Relaxed structures from a DFT study of a vacancy of O at the 180° domain wall on (100) in polar orthorhombic (Pca21) Hf0.5Zr0.5O2

They can include metastable forms and reference structures, such as a clean host or a free molecule. Learned potentials proposed many of the starting structures, and made any amorphous part.

The defect with the wall at one place (Hf32O127Zr32, charge +2), relaxed in r2SCAN+rVV10:
191
Lattice="5.0629 5.039 0 -5.0629 5.039 0 -0.0854 -0.0874 41.9046" pbc="T T T"
Hf -4.949 4.946 0.162
Hf 0.114 4.945 0.162
O -2.824 5.794 0.58
O 2.239 5.794 0.58
O -1.216 3.438 1.246
O -1.216 8.476 1.246
O 1.299 3.6 1.359
O 1.299 8.639 1.359
O -0.465 0.809 1.92
O -0.465 5.848 1.919
Zr -2.401 4.908 2.44
Zr 2.662 4.908 2.44
Hf 0.089 2.572 2.772
Hf 0.089 7.612 2.772
O -3.085 6.655 3.231
O 1.978 6.655 3.231
O -1.146 3.943 3.851
O 3.917 3.943 3.851
O -3.696 3.931 3.994
O 1.367 3.931 3.994
O -0.569 1.565 4.518
O -0.569 6.604 4.518
Zr -2.424 2.555 5.047
Zr -2.424 7.593 5.047
Hf 0.109 4.896 5.387
Hf 0.109 9.935 5.387
O -3.112 5.872 5.891
O 1.951 5.872 5.892
O -1.145 3.525 6.458
O -1.145 8.564 6.459
O 1.372 3.524 6.627
O 1.372 8.563 6.628
O -0.572 0.854 7.148
O -0.572 5.893 7.148
Zr -2.415 4.898 7.668
Zr 2.647 4.898 7.668
Hf 0.112 2.555 8.004
Hf 0.112 7.594 8.005
O -3.116 6.611 8.531
O 1.947 6.61 8.532
O -1.141 3.914 9.083
O 3.921 3.914 9.085
O -3.685 3.921 9.259
O 1.378 3.922 9.258
O -0.57 1.546 9.778
O -0.57 6.585 9.779
Zr -2.414 2.536 10.287
Zr -2.415 7.575 10.287
Hf -4.949 4.882 10.625
Hf 0.114 4.882 10.623
O -3.114 5.861 11.168
O 1.948 5.862 11.169
O -1.137 3.518 11.711
O -1.137 8.555 11.714
O 1.38 3.504 11.887
O 1.38 8.544 11.891
O -0.57 0.841 12.412
O -0.569 5.88 12.412
Zr -2.41 4.886 12.907
Zr 2.651 4.885 12.907
Hf 0.117 2.543 13.245
Hf 0.117 7.58 13.246
O -3.115 6.596 13.802
O 1.947 6.592 13.806
O -1.135 3.895 14.339
O -1.136 8.933 14.348
O -3.679 3.91 14.522
O 1.382 3.919 14.515
O -0.566 1.527 15.046
O -0.566 6.573 15.052
Zr -2.408 2.523 15.526
Zr -2.413 7.56 15.528
Hf -4.946 4.856 15.867
Hf 0.119 4.869 15.87
O -3.113 5.845 16.436
O 1.95 5.861 16.454
O -1.133 3.513 16.956
O -1.134 8.539 16.989
O 1.386 3.481 17.124
O 1.379 8.517 17.167
O -0.574 0.818 17.675
O -0.55 5.868 17.716
Zr 2.66 4.875 18.139
Zr -2.41 4.876 18.154
Hf 0.119 2.512 18.461
Hf 0.126 7.584 18.529
O -3.131 6.558 19.079
O 1.93 6.558 19.158
O -1.134 3.853 19.558
O -1.117 8.944 19.632
O 1.413 3.883 19.688
O -3.658 3.909 19.794
O -0.555 1.575 20.343
O -0.604 6.557 20.408
Zr -2.404 2.557 20.834
Zr -2.43 7.536 20.801
Hf 0.194 4.81 20.96
Hf -4.928 4.878 21.143
O -3.099 5.888 21.771
O 1.735 5.945 21.788
O 1.353 3.498 22.315
O -1.11 3.879 22.265
O -1.135 8.516 22.262
O -3.65 3.545 22.386
O -0.73 0.887 22.862
Zr 2.559 4.88 23.446
Zr -2.494 4.959 23.613
Hf -0.001 2.562 23.735
Hf 0.138 7.718 23.771
O 1.848 6.603 24.313
O -3.336 6.652 24.282
O -0.803 6.161 24.68
O -1.312 3.734 24.841
O -3.814 3.941 24.945
O 1.243 3.957 24.898
O -1.233 8.835 24.894
O -0.655 1.51 25.577
Zr -2.546 2.463 26.125
Zr 2.435 2.585 26.059
Hf -0.076 4.823 26.315
Hf -5 4.887 26.416
O -2.94 5.726 26.666
O 1.9 5.734 26.846
O 1.095 3.364 27.453
O -1.371 3.593 27.475
O 3.66 3.709 27.468
O 1.132 8.358 27.506
O -0.486 5.996 27.853
O 0.165 0.726 28.23
Zr -2.675 4.968 28.649
Zr 2.383 4.881 28.713
Hf -0.18 2.558 29.012
Hf -0.242 7.671 28.993
O 2.934 6.696 29.338
O -2.311 6.803 29.394
O 1.073 4.034 30.011
O -3.952 4.031 30.056
O -1.421 3.958 30.136
O 3.648 3.943 30.178
O 0.46 6.61 30.571
O 0.395 1.674 30.767
Zr -2.716 2.615 31.256
Zr 2.318 2.591 31.313
Hf -0.182 4.937 31.612
Hf 4.893 4.945 31.622
O -2.031 5.901 32.023
O 3.004 5.896 32.015
O 1.079 8.581 32.636
O 1.07 3.575 32.65
O -1.436 3.569 32.778
O -1.435 8.62 32.798
O 0.515 0.893 33.319
O 0.497 5.955 33.278
Zr -2.699 4.929 33.903
Zr 2.358 4.948 33.895
Hf -0.17 2.596 34.236
Hf -0.172 7.64 34.234
O -2.011 6.66 34.67
O 3.053 6.669 34.671
O -3.967 3.966 35.262
O 1.094 3.969 35.257
O -1.419 3.964 35.415
O 3.642 3.965 35.418
O 0.513 1.596 35.944
O 0.52 6.626 35.933
Zr -2.688 2.586 36.518
Zr 2.374 2.587 36.515
Hf -0.15 4.929 36.855
Hf 4.911 4.929 36.855
O -2.001 5.893 37.305
O 3.061 5.892 37.306
O 1.113 3.56 37.889
O 1.112 8.598 37.889
O -1.406 3.542 38.021
O -1.406 8.581 38.022
O 0.494 0.859 38.604
O 0.495 5.9 38.601
Zr -2.65 4.919 39.129
Zr 2.413 4.918 39.13
Hf -0.169 2.588 39.463
Hf -0.169 7.627 39.464
O -2.122 6.722 39.899
O 2.941 6.722 39.899
O -3.858 3.863 40.525
O 1.204 3.863 40.525
O -1.315 4.079 40.625
O 3.748 4.079 40.625
O 0.172 1.666 41.26
O 0.173 6.704 41.259
Zr -2.64 2.53 41.741
Zr 2.422 2.53 41.742

The defect with the wall at one place (Hf32O127Zr32, charge +2), relaxed in r2SCAN+rVV10:
191
Lattice="5.0629 5.039 0 -5.0629 5.039 0 -0.0854 -0.0874 41.9046" pbc="T T T"
Hf 0.109 4.928 0.161
Hf 0.109 9.967 0.161
O -2.828 5.778 0.579
O 2.235 5.778 0.579
O -1.221 3.425 1.247
O -1.221 8.464 1.247
O 1.295 3.586 1.358
O 1.296 8.625 1.358
O -0.468 0.795 1.92
O -0.468 5.835 1.921
Zr -2.407 4.899 2.436
Zr 2.656 4.899 2.436
Hf 0.083 2.562 2.769
Hf 0.083 7.6 2.769
O -3.089 6.647 3.23
O 1.974 6.647 3.23
O -1.152 3.935 3.849
O 3.911 3.935 3.85
O -3.703 3.925 3.991
O 1.36 3.925 3.991
O -0.575 1.56 4.517
O -0.575 6.599 4.517
Zr -2.43 2.55 5.042
Zr -2.43 7.589 5.042
Hf 0.102 4.891 5.382
Hf 0.102 9.93 5.382
O -3.119 5.868 5.888
O 1.944 5.868 5.888
O -1.153 3.523 6.456
O -1.153 8.562 6.456
O 1.365 3.522 6.622
O 1.365 8.561 6.623
O -0.579 0.853 7.145
O -0.578 5.892 7.145
Zr -2.425 4.901 7.661
Zr 2.638 4.901 7.66
Hf 0.103 2.557 7.997
Hf 0.103 7.596 7.997
O -3.124 6.615 8.527
O 1.939 6.615 8.527
O -1.15 3.919 9.079
O 3.912 3.919 9.08
O -3.695 3.927 9.252
O 1.367 3.928 9.25
O -0.58 1.554 9.774
O -0.58 6.593 9.774
Zr -2.424 2.544 10.278
Zr -2.425 7.584 10.278
Hf 0.104 4.889 10.614
Hf 0.104 9.928 10.616
O -3.125 5.871 11.16
O 1.937 5.872 11.162
O -1.149 3.529 11.705
O -1.149 8.567 11.709
O 1.369 3.514 11.878
O 1.369 8.554 11.882
O -0.58 0.852 12.404
O -0.579 5.891 12.406
Zr -2.423 4.902 12.896
Zr 2.638 4.9 12.896
Hf 0.104 2.557 13.234
Hf 0.104 7.594 13.236
O -3.126 6.613 13.793
O 1.937 6.61 13.796
O -1.148 3.913 14.33
O 3.914 3.913 14.341
O -3.692 3.929 14.512
O 1.369 3.938 14.503
O -0.578 1.547 15.037
O -0.579 6.594 15.043
Zr -2.42 2.546 15.514
Zr -2.427 7.58 15.515
Hf -4.959 4.876 15.855
Hf 0.105 4.889 15.856
O -3.127 5.867 16.425
O 1.935 5.884 16.442
O -1.148 3.538 16.945
O -1.15 8.561 16.982
O 1.372 3.506 17.108
O 1.365 8.542 17.16
O -0.588 0.841 17.662
O -0.562 5.893 17.707
Zr -2.426 4.906 18.145
Zr 2.643 4.902 18.122
Hf 0.104 2.538 18.442
Hf 0.107 7.611 18.517
O -3.142 6.592 19.064
O 1.911 6.587 19.139
O -1.146 3.885 19.542
O 3.924 3.937 19.629
O 1.397 3.909 19.673
O -3.678 3.934 19.794
O -0.584 1.602 20.31
O -0.625 6.591 20.397
Zr -2.414 2.582 20.814
Zr -2.447 7.574 20.794
Hf 0.183 4.848 20.938
Hf -4.967 4.911 21.128
O -3.137 5.917 21.729
O 1.731 5.985 21.754
O -1.134 3.927 22.245
O 1.338 3.555 22.308
O -1.155 8.537 22.281
O 1.366 8.622 22.402
O -0.729 0.956 22.832
Zr 2.552 4.954 23.44
Zr -2.573 4.937 23.541
Hf 0.026 2.623 23.747
Hf 0.098 7.801 23.85
O -3.256 6.685 24.244
O 1.837 6.672 24.286
O -1.267 3.916 24.812
O 1.268 3.986 24.929
O 3.836 3.994 24.873
O -3.807 3.993 24.985
O -0.765 6.456 25.126
O -0.631 1.614 25.506
Zr -2.478 2.559 26.116
Zr 2.513 2.61 26.062
Hf 0.008 4.923 26.385
Hf -5.062 4.972 26.464
O -3.167 5.884 26.827
O 1.875 5.864 26.829
O -1.241 3.592 27.444
O -1.257 8.598 27.424
O 1.246 3.535 27.523
O 1.265 8.587 27.547
O -0.576 5.951 28.066
O -0.585 0.864 28.192
Zr -2.531 4.946 28.691
Zr 2.516 4.934 28.704
Hf 0.06 2.621 29.032
Hf 0.049 7.663 29.016
O -2.912 6.803 29.347
O 2.133 6.793 29.348
O -1.343 3.845 30.093
O 3.715 3.846 30.098
O -3.894 4.162 30.116
O 1.164 4.162 30.115
O 0.138 1.723 30.837
O 0.097 6.746 30.811
Zr -2.718 2.585 31.306
Zr 2.353 2.577 31.312
Hf -0.182 4.918 31.638
Hf 4.885 4.922 31.63
O -2.159 5.809 31.985
O 2.909 5.819 31.976
O 1.099 3.497 32.68
O 1.094 8.532 32.676
O -1.421 3.55 32.787
O -1.419 8.594 32.788
O 0.46 5.871 33.343
O 0.457 0.826 33.351
Zr -2.712 4.897 33.91
Zr 2.353 4.899 33.907
Hf -0.169 2.563 34.241
Hf -0.171 7.604 34.242
O -2.034 6.644 34.655
O 3.029 6.645 34.656
O -3.97 3.937 35.28
O 1.094 3.939 35.279
O -1.421 3.931 35.419
O 3.641 3.932 35.419
O 0.504 1.569 35.956
O 0.503 6.607 35.954
Zr -2.692 2.557 36.519
Zr 2.37 2.558 36.519
Hf -0.154 4.897 36.858
Hf 4.908 4.897 36.859
O -2.011 5.86 37.303
O 3.052 5.859 37.303
O 1.111 3.531 37.898
O 1.111 8.569 37.898
O -1.41 3.513 38.024
O -1.41 8.553 38.024
O 0.486 0.83 38.61
O 0.486 5.869 38.61
Zr -2.654 4.894 39.13
Zr 2.409 4.894 39.13
Hf -0.172 2.564 39.464
Hf -0.172 7.602 39.464
O -2.13 6.701 39.899
O 2.933 6.701 39.899
O -3.863 3.843 40.529
O 1.2 3.843 40.529
O -1.319 4.057 40.626
O 3.744 4.057 40.626
O 0.162 1.648 41.265
O 0.162 6.687 41.264
Zr -2.643 2.514 41.74
Zr 2.42 2.514 41.74
